Relaxed structures: Fd-3m ZnGa2O4(100) on R-3m LiCoO2(10-14)

1 cell of ZnGa2O4(100) on 2 of LiCoO2(10-14), with [01-1] along [1-210]; the film is strained by −4.1% and −4.7% in the plane and +5.3% along its normal. The learned potential PET-MAD placed the film on the substrate, for up to three pairs of terminations. DFT then relaxed up to 6 Å on each side of the interface, with the rest of the substrate held and the rest of the film rigid, and the same atoms of each slab alone.

The interface (18 Co, 18 Ga, 18 Li, 72 O and 9 Zn atoms), relaxed in r2SCAN+rVV10:
135
Lattice="5.6061 0 0 0 5.641 0 0 0 51.2" pbc="T T F"
Li 0.001 0.209 6.535
Li 2.804 0.209 6.535
O 1.403 1.705 6.536
O 4.207 1.705 6.536
Co 0.001 2.945 6.64
Co 2.804 2.945 6.64
O 1.403 4.269 6.654
O 4.206 4.269 6.654
Li 1.399 1.497 8.543
Li 4.202 1.497 8.543
O 0 3.083 8.466
O 2.803 3.083 8.466
Co 1.402 4.366 8.573
Co 4.205 4.366 8.573
O 0.001 0.011 8.668
O 2.804 0.011 8.668
O 1.401 4.445 10.499
O 4.205 4.445 10.499
Co 0 0.104 10.576
Co 2.803 0.104 10.576
Li 0 2.925 10.576
Li 2.803 2.925 10.576
O 1.401 1.405 10.653
O 4.205 1.405 10.653
O 0 0.197 12.488
O 2.803 0.197 12.488
Co 1.401 1.497 12.565
Co 4.205 1.497 12.565
O 0 2.798 12.641
O 2.803 2.798 12.641
Li 1.401 4.318 12.565
Li 4.205 4.318 12.565
O 1.401 1.59 14.476
O 4.205 1.59 14.476
Li 0 0.07 14.553
Li 2.803 0.07 14.553
Co 0 2.89 14.553
Co 2.803 2.89 14.553
O 1.401 4.191 14.63
O 4.205 4.191 14.63
Li 1.401 1.462 16.541
Li 4.205 1.462 16.541
O 0 2.983 16.464
O 2.803 2.983 16.464
Co 1.401 4.283 16.541
Co 4.205 4.283 16.541
O 0 5.584 16.618
O 2.803 5.584 16.618
O 1.401 4.366 18.448
O 4.205 4.365 18.449
Co 0 0.022 18.531
Co 2.803 0.022 18.531
Li 0.003 2.834 18.533
Li 2.8 2.834 18.533
O 1.401 1.322 18.604
O 4.205 1.322 18.608
O 2.804 0.098 20.437
O 5.605 0.098 20.437
Co 1.401 1.399 20.521
Co 4.205 1.398 20.538
Li 4.205 4.188 20.49
Li 1.401 4.192 20.588
O 2.812 2.703 20.657
O 5.597 2.703 20.657
O 1.401 1.432 22.38
O 4.205 1.422 22.41
Li 0.037 5.533 22.497
Li 2.766 5.533 22.497
Co 0.037 2.698 22.587
Co 2.766 2.698 22.587
O 1.401 4.013 22.638
O 4.205 4.064 22.864
O 0.019 2.432 24.476
O 2.783 2.432 24.476
Ga 4.205 3.491 24.675
Zn 1.401 2.991 25.576
O 4.205 4.491 26.385
O 4.204 1.422 26.736
Ga 2.827 0.212 26.834
Ga 5.582 0.212 26.834
O 1.401 4.54 26.808
O 1.402 1.492 26.962
Zn 4.204 3.004 27.802
O 0.08 0.108 28.815
O 2.722 0.108 28.814
Ga 1.402 1.551 28.954
Ga 1.401 4.359 28.953
O 0.071 2.965 29.09
O 2.731 2.967 29.09
Zn 4.204 0.138 30.062
O 1.405 1.629 30.976
O 1.397 4.29 30.976
Ga 2.802 2.96 31.132
Ga 5.605 2.96 31.132
O 4.208 1.63 31.289
O 4.2 4.29 31.289
Zn 1.4 0.139 32.223
O 2.88 2.956 33.17
O 5.526 2.964 33.17
Ga 4.204 1.55 33.325
Ga 4.203 4.37 33.324
O 2.879 0.136 33.479
O 5.526 0.143 33.478
Zn 1.399 2.961 34.426
O 4.2 1.469 35.36
O 4.208 4.45 35.36
Ga 2.802 0.139 35.516
Ga 5.605 0.139 35.516
O 1.397 1.47 35.672
O 1.405 4.45 35.672
Zn 4.203 2.96 36.606
O 0.077 0.135 37.554
O 2.723 0.144 37.553
Ga 1.399 1.549 37.708
Ga 1.401 4.37 37.709
O 0.076 2.956 37.863
O 2.722 2.963 37.862
Zn 4.202 0.069 38.8
O 1.385 1.636 39.75
O 1.398 4.294 39.744
Ga 0 2.991 39.883
Ga 2.813 2.958 39.896
O 4.261 1.609 39.992
O 4.216 4.263 40.077
Zn 1.246 0.131 40.989
O 2.886 2.841 41.842
Ga 4.26 1.438 41.91
O 2.828 0.195 42.165
O 5.479 2.906 42.173
O 5.42 0.021 42.335
Ga 4.085 4.276 42.346
Zn 1.539 2.803 43.303
Ga 2.178 0.055 43.995
O 2.964 4.12 44.065
O 1.487 1.478 44.632

The strained slab of Fd-3m ZnGa2O4(100) alone (18 Ga, 36 O and 9 Zn atoms), relaxed in r2SCAN+rVV10:
63
Lattice="5.6061 0 0 0 5.641 0 0 0 33.6" pbc="T T F"
O 2.884 2.948 6.603
Ga 4.296 3.683 7.213
O 0.263 4.481 7.151
Zn 1.557 3.03 7.929
O 4.327 1.286 8.892
Ga 0.101 5.594 8.87
O 4.156 4.327 9.049
O 1.46 1.355 9.07
Ga 2.922 0.124 9.33
O 1.521 4.386 9.384
Zn 4.211 2.736 10.22
O 0.104 0.077 11.153
O 2.744 0.122 11.237
Ga 1.366 1.479 11.337
Ga 1.399 4.308 11.328
O 0.07 2.887 11.479
O 2.717 2.874 11.474
Zn 4.272 0.067 12.436
O 1.405 1.557 13.359
O 1.396 4.217 13.359
Ga 2.801 2.887 13.515
Ga 5.604 2.887 13.515
O 4.207 1.557 13.671
O 4.199 4.218 13.671
Zn 1.4 0.067 14.606
O 2.879 2.883 15.553
O 5.525 2.892 15.553
Ga 4.203 1.477 15.709
Ga 4.202 4.297 15.707
O 2.878 0.063 15.862
O 5.525 0.07 15.861
Zn 1.398 2.888 16.809
O 4.199 1.397 17.743
O 4.208 4.378 17.743
Ga 2.801 0.067 17.898
Ga 5.604 0.067 17.899
O 1.396 1.397 18.055
O 1.405 4.378 18.055
Zn 4.203 2.887 18.989
O 0.076 0.063 19.937
O 2.722 0.071 19.936
Ga 1.399 1.477 20.09
Ga 1.4 4.298 20.092
O 0.075 2.884 20.246
O 2.722 2.891 20.245
Zn 4.201 5.638 21.183
O 1.385 1.563 22.132
O 1.397 4.222 22.127
Ga 2.812 2.886 22.279
Ga 5.605 2.918 22.266
O 4.261 1.536 22.375
O 4.216 4.191 22.46
Zn 1.245 0.059 23.372
O 2.885 2.768 24.225
Ga 4.26 1.365 24.293
O 2.827 0.122 24.548
O 5.478 2.833 24.556
Ga 4.084 4.204 24.728
O 5.419 5.589 24.718
Zn 1.538 2.731 25.686
O 2.963 4.048 26.447
Ga 2.177 5.624 26.378
O 1.486 1.405 27.015

The interface (18 Co, 18 Ga, 18 Li, 72 O and 9 Zn atoms), relaxed in r2SCAN+rVV10:
135
Lattice="5.6061 0 0 0 5.641 0 0 0 51.2" pbc="T T F"
Li 0.001 0.209 6.525
Li 2.804 0.209 6.525
O 1.403 1.705 6.526
O 4.207 1.705 6.526
Co 0.001 2.945 6.63
Co 2.804 2.945 6.63
O 1.403 4.269 6.644
O 4.206 4.269 6.644
Li 1.399 1.497 8.533
Li 4.202 1.497 8.533
O 0 3.083 8.456
O 2.803 3.083 8.456
Co 1.402 4.366 8.563
Co 4.205 4.366 8.563
O 0.001 0.011 8.659
O 2.804 0.011 8.659
O 1.401 4.445 10.49
O 4.205 4.445 10.49
Co 0 0.104 10.567
Co 2.803 0.104 10.567
O 1.401 1.405 10.644
O 4.205 1.405 10.644
Li 0 2.925 10.567
Li 2.803 2.925 10.567
O 0 0.197 12.478
O 2.803 0.197 12.478
Co 1.401 1.497 12.555
Co 4.205 1.497 12.555
O 0 2.798 12.632
O 2.803 2.798 12.632
Li 1.401 4.318 12.555
Li 4.205 4.318 12.555
Li 0 0.07 14.543
Li 2.803 0.07 14.543
O 1.401 1.59 14.466
O 4.205 1.59 14.466
Co 0 2.89 14.543
Co 2.803 2.89 14.543
O 1.401 4.191 14.62
O 4.205 4.191 14.62
Li 1.401 1.462 16.531
Li 4.205 1.462 16.531
O 0 2.983 16.454
O 2.803 2.983 16.454
Co 1.401 4.283 16.531
Co 4.205 4.283 16.531
O 0 5.584 16.608
O 2.803 5.584 16.608
O 1.402 4.363 18.438
O 4.205 4.362 18.439
Co 0 0.019 18.522
Co 2.803 0.019 18.522
Li 0.004 2.83 18.524
Li 2.799 2.83 18.524
O 1.402 1.319 18.596
O 4.205 1.319 18.6
O 2.804 0.09 20.428
O 5.605 0.09 20.428
Co 1.402 1.392 20.514
Co 4.205 1.39 20.531
Li 4.205 4.18 20.479
Li 1.402 4.184 20.583
O 2.813 2.695 20.653
O 5.597 2.695 20.653
O 1.402 1.418 22.373
O 4.205 1.408 22.401
Li 0.034 5.516 22.491
Li 2.77 5.516 22.491
Co 0.037 2.682 22.585
Co 2.767 2.682 22.585
O 1.402 3.997 22.638
O 4.205 4.047 22.869
O 0.017 2.398 24.475
O 2.787 2.398 24.475
Ga 4.205 3.46 24.675
Zn 1.402 2.936 25.581
O 4.205 4.439 26.394
O 4.205 1.367 26.737
Ga 2.828 0.157 26.842
Ga 5.582 0.157 26.841
O 1.402 4.482 26.82
O 1.402 1.435 26.966
Zn 4.205 2.946 27.808
O 0.08 0.052 28.822
O 2.723 0.051 28.822
Ga 1.403 1.493 28.962
Ga 1.401 4.3 28.958
O 0.071 2.907 29.098
O 2.733 2.908 29.097
Zn 4.205 0.08 30.07
O 1.407 1.571 30.984
O 1.398 4.232 30.984
Ga 0 2.902 31.139
Ga 2.803 2.902 31.14
O 4.209 1.572 31.296
O 4.201 4.232 31.296
Zn 1.401 0.081 32.23
O 2.881 2.898 33.178
O 5.527 2.906 33.177
Ga 4.205 1.491 33.333
Ga 4.204 4.311 33.331
O 2.88 0.077 33.487
O 5.527 0.084 33.486
Zn 1.4 2.903 34.434
O 4.201 1.411 35.368
O 4.21 4.392 35.368
Ga 0 0.081 35.524
Ga 2.803 0.081 35.523
O 1.398 1.412 35.68
O 1.406 4.392 35.68
Zn 4.205 2.902 36.614
O 0.078 0.077 37.562
O 2.724 0.085 37.561
Ga 1.401 1.491 37.715
Ga 1.401 4.312 37.717
O 0.077 2.898 37.871
O 2.724 2.905 37.87
Zn 4.203 0.148 38.807
O 1.4 1.565 39.751
O 1.384 4.222 39.758
Ga 2.814 2.901 39.906
Ga 5.604 2.867 39.887
O 4.262 4.251 40.001
O 4.216 1.596 40.08
Zn 1.244 0.088 40.996
O 2.884 3.016 41.85
Ga 4.26 4.421 41.92
O 2.826 0.023 42.171
O 5.474 2.952 42.189
O 5.42 0.197 42.345
Ga 4.083 1.582 42.36
Zn 1.536 3.054 43.312
Ga 2.171 0.16 44
O 2.961 1.736 44.075
O 1.489 4.377 44.643

The strained slab of Fd-3m ZnGa2O4(100) alone (18 Ga, 36 O and 9 Zn atoms), relaxed in r2SCAN+rVV10:
63
Lattice="5.6061 0 0 0 5.641 0 0 0 33.6" pbc="T T F"
O 2.885 2.875 6.601
O 0.264 4.41 7.148
Ga 4.297 3.611 7.21
Zn 1.558 2.959 7.926
O 4.327 1.215 8.889
Ga 0.102 5.523 8.868
O 4.157 4.255 9.046
O 1.461 1.284 9.068
Ga 2.923 0.053 9.327
O 1.522 4.315 9.381
Zn 4.212 2.665 10.217
O 0.105 0.005 11.149
O 2.745 0.051 11.234
Ga 1.367 1.407 11.333
Ga 1.4 4.237 11.325
O 0.071 2.816 11.476
O 2.718 2.803 11.471
Zn 4.273 5.636 12.433
O 1.405 1.485 13.356
O 1.397 4.146 13.356
Ga 2.802 2.816 13.512
Ga 5.605 2.816 13.511
O 4.208 1.486 13.668
O 4.2 4.146 13.668
Zn 1.4 5.636 14.602
O 2.88 2.812 15.55
O 5.526 2.82 15.549
Ga 4.203 1.405 15.705
Ga 4.202 4.226 15.703
O 2.879 5.633 15.859
O 5.525 5.64 15.858
Zn 1.399 2.817 16.806
O 4.2 1.325 17.74
O 4.208 4.306 17.74
Ga 2.802 5.636 17.895
Ga 5.605 5.636 17.895
O 1.397 1.326 18.052
O 1.405 4.306 18.052
Zn 4.203 2.816 18.986
O 2.723 -0.001 19.933
O 0.077 5.632 19.934
Ga 1.399 1.405 20.087
Ga 1.4 4.226 20.089
O 0.076 2.812 20.243
O 2.722 2.819 20.242
Zn 4.202 0.062 21.179
O 1.399 1.479 22.123
O 1.383 4.136 22.13
Ga 2.812 2.815 22.278
Ga 5.603 2.781 22.259
O 4.261 4.165 22.373
O 4.215 1.51 22.452
Zn 1.243 0.002 23.368
O 2.883 2.93 24.222
Ga 4.258 4.335 24.292
O 2.825 5.578 24.543
O 5.473 2.866 24.561
O 5.418 0.111 24.717
Ga 4.082 1.496 24.732
Zn 1.535 2.968 25.683
Ga 2.17 0.074 26.372
O 2.96 1.65 26.447
O 1.488 4.291 27.015
